Relaxed structures from a DFT study of Al(C2H5) adsorbed on Al/Sc-terminated Al3Sc(111) precovered with 13.8 Al per nm²

They can include metastable forms and reference structures, such as a clean host or a free molecule. Learned potentials proposed many of the starting structures, and made any amorphous part.

A slab (Al65C2H5Sc16), relaxed in rev-vdW-DF2 with the first 32 atoms held:
88
Lattice="11.5808 0 0 -5.7904 10.0292 0 0 0 27.5" pbc="T T F"
Sc 0 0 6
Al 2.895 0 6
Sc 5.79 0 6
Al 8.686 0 6
Al -1.448 2.507 6
Al 1.448 2.507 6
Al 4.343 2.507 6
Al 7.238 2.507 6
Sc -2.895 5.015 6
Al 0 5.015 6
Sc 2.895 5.015 6
Al 5.79 5.015 6
Al -4.343 7.522 6
Al -1.448 7.522 6
Al 1.448 7.522 6
Al 4.343 7.522 6
Al 1.448 0.836 8.364
Al 4.343 0.836 8.364
Al 7.238 0.836 8.364
Al 10.133 0.836 8.364
Sc 0 3.343 8.364
Al 2.895 3.343 8.364
Sc 5.79 3.343 8.364
Al 8.686 3.343 8.364
Al -1.448 5.85 8.364
Al 1.448 5.85 8.364
Al 4.343 5.85 8.364
Al 7.238 5.85 8.364
Sc -2.895 8.358 8.364
Al 0 8.358 8.364
Sc 2.895 8.358 8.364
Al 5.79 8.358 8.364
Al -0.004 1.689 10.735
Sc 2.89 1.675 10.734
Al 5.787 1.694 10.739
Sc 8.683 1.676 10.726
Al -1.451 4.181 10.722
Al 1.431 4.175 10.737
Al 4.341 4.182 10.743
Al 7.22 4.179 10.747
Al -2.904 6.702 10.747
Sc -0.005 6.687 10.726
Al -4.346 9.193 10.742
Al -1.468 9.186 10.738
Al 1.453 9.19 10.732
Al 4.329 9.184 10.749
Al 2.895 6.702 10.751
Sc 5.782 6.69 10.815
Sc 5.783 0.005 13.035
Sc -0.01 0.02 13.061
Al 8.68 0.008 13.149
Sc 2.873 5.014 13.069
Sc 8.68 5.019 13.051
Al 1.437 7.524 13.149
Al 2.89 0.005 13.152
Al 1.441 2.511 13.188
Al 4.336 2.51 13.152
Al 7.234 2.509 13.162
Al 10.126 2.515 13.157
Al -0.01 5.019 13.158
Al -1.45 7.526 13.162
Al 5.779 5.013 13.281
Al -4.344 7.535 13.273
Al 4.327 7.531 13.296
Al 4.339 0.835 15.523
Al 1.507 0.885 15.531
Al 7.262 0.855 15.489
Al 10.071 0.897 15.518
Al 2.88 3.259 15.532
Al 8.676 3.265 15.502
Al -1.388 5.9 15.502
Al 1.357 5.878 15.521
Al -0.009 8.332 15.491
Al 4.148 5.751 15.603
Al 7.397 5.762 15.6
Al 5.783 8.563 15.581
Al 0.031 3.324 15.677
Al 5.828 3.264 15.673
Al -2.814 8.364 15.68
Al 2.877 8.37 15.677
Al 5.745 6.707 17.398
C 5.973 6.807 19.363
H -3.424 7.032 19.369
H -4.301 8.571 19.387
H 5.963 5.779 19.763
H 5.088 7.314 19.784
C -4.318 7.537 19.767
H -4.204 7.589 20.863

A slab (Al65C2H5Sc16), relaxed in rev-vdW-DF2 with the first 32 atoms held:
88
Lattice="11.5808 0 0 -5.7904 10.0292 0 0 0 27.5" pbc="T T F"
Sc 0 0 6
Al 2.895 0 6
Sc 5.79 0 6
Al 8.686 0 6
Al -1.448 2.507 6
Al 1.448 2.507 6
Al 4.343 2.507 6
Al 7.238 2.507 6
Sc -2.895 5.015 6
Al 0 5.015 6
Sc 2.895 5.015 6
Al 5.79 5.015 6
Al -4.343 7.522 6
Al -1.448 7.522 6
Al 1.448 7.522 6
Al 4.343 7.522 6
Al 1.448 0.836 8.364
Al 4.343 0.836 8.364
Al 7.238 0.836 8.364
Al 10.133 0.836 8.364
Sc 0 3.343 8.364
Al 2.895 3.343 8.364
Sc 5.79 3.343 8.364
Al 8.686 3.343 8.364
Al -1.448 5.85 8.364
Al 1.448 5.85 8.364
Al 4.343 5.85 8.364
Al 7.238 5.85 8.364
Sc -2.895 8.358 8.364
Al 0 8.358 8.364
Sc 2.895 8.358 8.364
Al 5.79 8.358 8.364
Al -0.004 1.688 10.737
Sc 2.89 1.674 10.734
Al 5.787 1.693 10.738
Sc 8.683 1.676 10.726
Al -1.451 4.181 10.722
Al 1.431 4.174 10.735
Al 4.342 4.182 10.742
Al 7.22 4.179 10.747
Al -2.904 6.702 10.747
Sc -0.005 6.686 10.726
Al 2.896 6.703 10.749
Al -4.347 9.194 10.743
Al -1.468 9.185 10.738
Al 1.453 9.19 10.732
Sc 5.783 6.691 10.815
Al 4.33 9.186 10.751
Sc 5.782 0.004 13.035
Sc -0.011 0.019 13.069
Al 8.678 0.008 13.149
Sc 2.872 5.013 13.061
Sc 8.679 5.018 13.05
Al 1.438 7.523 13.149
Al 2.889 0.004 13.152
Al 1.441 2.511 13.188
Al 4.336 2.51 13.152
Al 7.233 2.508 13.162
Al 10.124 2.514 13.158
Al -0.01 5.017 13.156
Al -1.45 7.524 13.161
Al 5.779 5.009 13.272
Al -4.347 7.532 13.281
Al 4.327 7.531 13.296
Al 4.343 0.841 15.523
Al 1.513 0.891 15.532
Al 7.256 0.858 15.49
Al 10.064 0.901 15.521
Al 2.882 3.267 15.531
Al 8.673 3.267 15.502
Al -1.384 5.897 15.502
Al 1.363 5.874 15.518
Al -0.004 8.328 15.489
Al 4.16 5.755 15.582
Al 7.396 5.758 15.598
Al 5.778 8.575 15.605
Al 0.032 3.326 15.677
Al 5.825 3.271 15.68
Al -2.808 8.365 15.673
Al 2.874 8.369 15.676
Al 5.752 6.71 17.397
H 4.993 4.409 19.373
H 6.763 4.489 19.356
C 5.788 6.456 19.362
C 5.858 4.973 19.757
H 4.888 6.932 19.786
H 6.653 7.01 19.765
H 5.875 4.843 20.851

A slab (Al65C2H5Sc16), relaxed in rev-vdW-DF2 with the first 32 atoms held:
88
Lattice="11.5808 0 0 -5.7904 10.0292 0 0 0 27.5" pbc="T T F"
Sc 0 0 6
Al 2.895 0 6
Sc 5.79 0 6
Al 8.686 0 6
Al -1.448 2.507 6
Al 1.448 2.507 6
Al 4.343 2.507 6
Al 7.238 2.507 6
Sc -2.895 5.015 6
Al 0 5.015 6
Sc 2.895 5.015 6
Al 5.79 5.015 6
Al -4.343 7.522 6
Al -1.448 7.522 6
Al 1.448 7.522 6
Al 4.343 7.522 6
Al 1.448 0.836 8.364
Al 4.343 0.836 8.364
Al 7.238 0.836 8.364
Al 10.133 0.836 8.364
Sc 0 3.343 8.364
Al 2.895 3.343 8.364
Sc 5.79 3.343 8.364
Al 8.686 3.343 8.364
Al -1.448 5.85 8.364
Al 1.448 5.85 8.364
Al 4.343 5.85 8.364
Al 7.238 5.85 8.364
Sc -2.895 8.358 8.364
Al 0 8.358 8.364
Sc 2.895 8.358 8.364
Al 5.79 8.358 8.364
Al -0.009 1.686 10.749
Sc 2.89 1.672 10.726
Al 5.791 1.688 10.749
Al -1.45 4.178 10.742
Al 1.426 4.171 10.739
Al 4.348 4.176 10.732
Al 7.224 4.17 10.749
Al -2.9 6.703 10.735
Sc -0.005 6.689 10.734
Al 2.892 6.708 10.739
Sc 5.787 6.691 10.726
Al -4.347 9.196 10.725
Al -1.465 9.189 10.735
Al 1.447 9.196 10.742
Al 4.326 9.194 10.749
Sc 8.679 1.675 10.816
Sc 2.886 5.02 13.036
Sc 5.767 0 13.06
Sc 11.573 0.004 13.059
Al 4.331 2.51 13.149
Sc -2.907 5.035 13.061
Al 5.782 5.024 13.149
Al 2.885 0.004 13.158
Al 1.445 2.511 13.163
Al -0.007 5.019 13.152
Al -1.457 7.527 13.186
Al 1.44 7.526 13.151
Al 4.338 7.522 13.163
Al 7.229 7.529 13.158
Al 8.673 -0.001 13.282
Al -1.453 2.518 13.282
Al 7.218 2.519 13.287
Al 1.518 0.886 15.505
Al 4.262 0.862 15.519
Al 2.894 3.317 15.492
Al -1.389 5.902 15.529
Al 1.442 5.855 15.522
Al 4.365 5.865 15.492
Al 7.176 5.908 15.519
Al -0.015 8.281 15.528
Al 5.783 8.273 15.505
Al 7.053 0.75 15.58
Al 10.304 0.738 15.624
Al 8.668 3.546 15.582
Al 0.087 3.352 15.671
Al 5.773 3.354 15.684
Al -2.862 8.339 15.679
Al 2.932 8.279 15.671
Al 8.654 1.688 17.398
C 8.471 1.784 19.368
H 6.288 2.011 19.416
H 7.167 3.549 19.425
H 8.489 0.755 19.764
H 9.365 2.288 19.773
C 7.19 2.513 19.8
H 7.097 2.559 20.897

A slab (Al65C2H5Sc16), relaxed in rev-vdW-DF2 with the first 32 atoms held:
88
Lattice="11.5808 0 0 -5.7904 10.0292 0 0 0 27.5" pbc="T T F"
Sc 0 0 6
Al 2.895 0 6
Sc 5.79 0 6
Al 8.686 0 6
Al -1.448 2.507 6
Al 1.448 2.507 6
Al 4.343 2.507 6
Al 7.238 2.507 6
Sc -2.895 5.015 6
Al 0 5.015 6
Sc 2.895 5.015 6
Al 5.79 5.015 6
Al -4.343 7.522 6
Al -1.448 7.522 6
Al 1.448 7.522 6
Al 4.343 7.522 6
Al 1.448 0.836 8.364
Al 4.343 0.836 8.364
Al 7.238 0.836 8.364
Al 10.133 0.836 8.364
Sc 0 3.343 8.364
Al 2.895 3.343 8.364
Sc 5.79 3.343 8.364
Al 8.686 3.343 8.364
Al -1.448 5.85 8.364
Al 1.448 5.85 8.364
Al 4.343 5.85 8.364
Al 7.238 5.85 8.364
Sc -2.895 8.358 8.364
Al 0 8.358 8.364
Sc 2.895 8.358 8.364
Al 5.79 8.358 8.364
Al 5.781 1.687 10.747
Sc 8.68 1.672 10.726
Al -1.442 4.176 10.732
Al 1.433 4.17 10.749
Al 4.34 4.178 10.741
Al 7.218 4.171 10.738
Al -2.899 6.708 10.739
Sc -0.003 6.691 10.726
Al 2.891 6.704 10.735
Sc 5.785 6.689 10.734
Al -4.345 9.197 10.743
Al -1.466 9.194 10.747
Al 1.444 9.196 10.723
Al 4.326 9.189 10.737
Al 0 1.687 10.751
Sc 2.887 1.675 10.815
Sc 8.678 5.02 13.035
Sc 5.784 0.005 13.052
Sc 11.558 0 13.069
Al 10.122 2.51 13.149
Al -0.006 5.023 13.149
Sc 2.885 5.036 13.06
Al 8.675 0.005 13.158
Al 7.235 2.512 13.162
Al 5.785 5.02 13.152
Al -1.451 7.524 13.162
Al 1.44 7.53 13.157
Al 4.336 7.526 13.188
Al 7.231 7.525 13.152
Al 1.431 2.517 13.295
Al 4.341 2.52 13.273
Al -2.907 10.028 13.282
Al 7.297 0.886 15.503
Al 10.042 0.863 15.521
Al 8.678 3.317 15.491
Al 7.234 5.849 15.523
Al -1.423 5.868 15.489
Al 1.386 5.912 15.518
Al 4.402 5.9 15.53
Al -0.009 8.28 15.502
Al 5.775 8.274 15.531
Al 1.254 0.735 15.602
Al 4.501 0.747 15.604
Al 2.888 3.55 15.579
Al -0.017 3.354 15.677
Al 5.872 3.35 15.68
Al -2.857 8.277 15.672
Al 2.926 8.339 15.677
Al 2.847 1.697 17.397
C 3.055 1.811 19.365
H 5.234 2.074 19.391
H 4.33 3.597 19.394
H 3.057 0.785 19.77
H 2.157 2.304 19.774
C 4.327 2.565 19.778
H 4.428 2.623 20.874

A slab (Al65C2H5Sc16), relaxed in rev-vdW-DF2 with the first 32 atoms held:
88
Lattice="11.5808 0 0 -5.7904 10.0292 0 0 0 27.5" pbc="T T F"
Sc 0 0 6
Al 2.895 0 6
Sc 5.79 0 6
Al 8.686 0 6
Al -1.448 2.507 6
Al 1.448 2.507 6
Al 4.343 2.507 6
Al 7.238 2.507 6
Sc -2.895 5.015 6
Al 0 5.015 6
Sc 2.895 5.015 6
Al 5.79 5.015 6
Al -4.343 7.522 6
Al -1.448 7.522 6
Al 1.448 7.522 6
Al 4.343 7.522 6
Al 1.448 0.836 8.364
Al 4.343 0.836 8.364
Al 7.238 0.836 8.364
Al 10.133 0.836 8.364
Sc 0 3.343 8.364
Al 2.895 3.343 8.364
Sc 5.79 3.343 8.364
Al 8.686 3.343 8.364
Al -1.448 5.85 8.364
Al 1.448 5.85 8.364
Al 4.343 5.85 8.364
Al 7.238 5.85 8.364
Sc -2.895 8.358 8.364
Al 0 8.358 8.364
Sc 2.895 8.358 8.364
Al 5.79 8.358 8.364
Al 5.786 1.692 10.731
Al -1.445 4.178 10.72
Al 1.433 4.174 10.731
Al 4.337 4.181 10.731
Al 7.219 4.173 10.733
Al -2.904 6.709 10.732
Sc -0.004 6.692 10.745
Al 2.895 6.703 10.732
Al -1.467 9.188 10.723
Al 1.454 9.192 10.716
Al -0.003 1.679 10.765
Sc 2.882 1.671 10.761
Sc 8.688 1.676 10.753
Sc 5.786 6.695 10.763
Al -4.36 9.201 10.754
Al 4.339 9.195 10.761
Sc 2.883 5.023 13.027
Sc 8.67 5.024 13.013
Sc -0.01 10.021 13.002
Sc 11.567 0.018 13.128
Al -0.005 4.979 13.148
Al 4.348 2.515 13.168
Al 7.204 2.522 13.162
Al 10.114 2.521 13.228
Al 5.778 5.017 13.187
Al -4.345 7.528 13.214
Al -1.452 7.51 13.175
Al 1.448 7.515 13.161
Al 4.334 7.528 13.237
Al -2.877 9.996 13.169
Al 2.863 10.015 13.168
Al 1.448 2.517 13.254
Al 4.423 0.834 15.501
Al 7.146 0.897 15.475
Al 2.946 3.312 15.533
Al 8.589 3.331 15.499
Al -1.385 5.727 15.476
Al 1.367 5.676 15.5
Al 4.352 5.83 15.549
Al 7.218 5.841 15.539
Al 0.006 8.235 15.499
Al 1.751 0.749 15.565
Al 9.808 0.784 15.572
Al 2.819 8.179 15.63
Al 5.77 8.277 15.647
Al 5.798 3.358 15.709
Al -2.752 8.193 15.66
Al 0.043 2.964 15.771
Al -0.01 0.272 17.383
C -0.035 0.493 19.357
H -0.952 2.488 19.386
H 0.821 2.515 19.401
H 4.874 9.986 19.749
C -0.061 1.97 19.776
H -4.939 10.011 19.768
H -0.072 2.083 20.872

A slab (Al64Sc16), relaxed in rev-vdW-DF2 with the first 32 atoms held:
80
Lattice="11.5808 0 0 -5.7904 10.0292 0 0 0 27.5" pbc="T T F"
Sc 0 0 6
Al 2.895 0 6
Sc 5.79 0 6
Al 8.686 0 6
Al -1.448 2.507 6
Al 1.448 2.507 6
Al 4.343 2.507 6
Al 7.238 2.507 6
Sc -2.895 5.015 6
Al 0 5.015 6
Sc 2.895 5.015 6
Al 5.79 5.015 6
Al -4.343 7.522 6
Al -1.448 7.522 6
Al 1.448 7.522 6
Al 4.343 7.522 6
Al 1.448 0.836 8.364
Al 4.343 0.836 8.364
Al 7.238 0.836 8.364
Al 10.133 0.836 8.364
Sc 0 3.343 8.364
Al 2.895 3.343 8.364
Sc 5.79 3.343 8.364
Al 8.686 3.343 8.364
Al -1.448 5.85 8.364
Al 1.448 5.85 8.364
Al 4.343 5.85 8.364
Al 7.238 5.85 8.364
Sc -2.895 8.358 8.364
Al 0 8.358 8.364
Sc 2.895 8.358 8.364
Al 5.79 8.358 8.364
Al -0.003 1.691 10.745
Sc 2.889 1.675 10.749
Al 5.787 1.691 10.743
Sc 8.68 1.674 10.747
Al -1.445 4.178 10.735
Al 1.429 4.171 10.745
Al 4.344 4.178 10.736
Al 7.22 4.172 10.743
Al -2.898 6.705 10.743
Sc -0.005 6.689 10.747
Al 2.893 6.705 10.744
Sc 5.785 6.689 10.75
Al -4.341 9.192 10.736
Al -1.467 9.186 10.743
Al 1.451 9.192 10.735
Al 4.325 9.186 10.744
Sc 5.78 0.006 13.052
Sc 11.57 0.006 13.057
Sc 2.884 5.021 13.057
Sc 8.674 5.021 13.055
Al 2.89 0.001 13.183
Al 8.68 0.001 13.183
Al 1.433 2.515 13.198
Al 4.339 2.511 13.184
Al 7.224 2.515 13.194
Al 10.128 2.511 13.18
Al -0.006 5.016 13.18
Al 5.784 5.016 13.183
Al -1.462 7.53 13.194
Al 1.443 7.526 13.183
Al 4.329 7.529 13.199
Al 7.233 7.526 13.183
Al 4.319 0.849 15.55
Al 1.472 0.86 15.536
Al 7.264 0.861 15.53
Al 2.885 3.309 15.536
Al 8.677 3.308 15.529
Al -1.422 5.876 15.529
Al 4.367 5.873 15.537
Al -0.009 8.323 15.529
Al 5.781 8.324 15.537
Al 10.108 0.851 15.552
Al 1.421 5.863 15.552
Al 7.215 5.863 15.551
Al 0.03 3.325 15.69
Al 5.819 3.328 15.696
Al -2.867 8.341 15.695
Al 2.927 8.338 15.694
